Relaxed surfaces of ScTaGe (P4/nmm)

Miller indices refer to the conventional cell with roughly a = 3.9 Å, c = 7.4 Å. A slab's termination, or an adsorbate's site, needn't be the most stable one. Unless it was free, the lattice is the bulk crystal's, which may come from another functional.

A (001) slab (4 Ge, 4 Sc and 4 Ta atoms, net moment 1.3 μB), relaxed in r2SCAN+rVV10:
12
Lattice="3.9028 0 0 0 3.9028 0 0 0 27.4989" pbc="T T F"
Sc 0.976 0.976 7.59
Ge 2.927 2.927 8.057
Ta 2.927 0.976 10.034
Ta 0.976 2.927 10.034
Ge 0.976 0.976 11.989
Sc 2.927 2.927 12.68
Sc 0.976 0.976 14.819
Ge 2.927 2.927 15.51
Ta 2.927 0.976 17.465
Ta 0.976 2.927 17.465
Ge 0.976 0.976 19.442
Sc 2.927 2.927 19.909
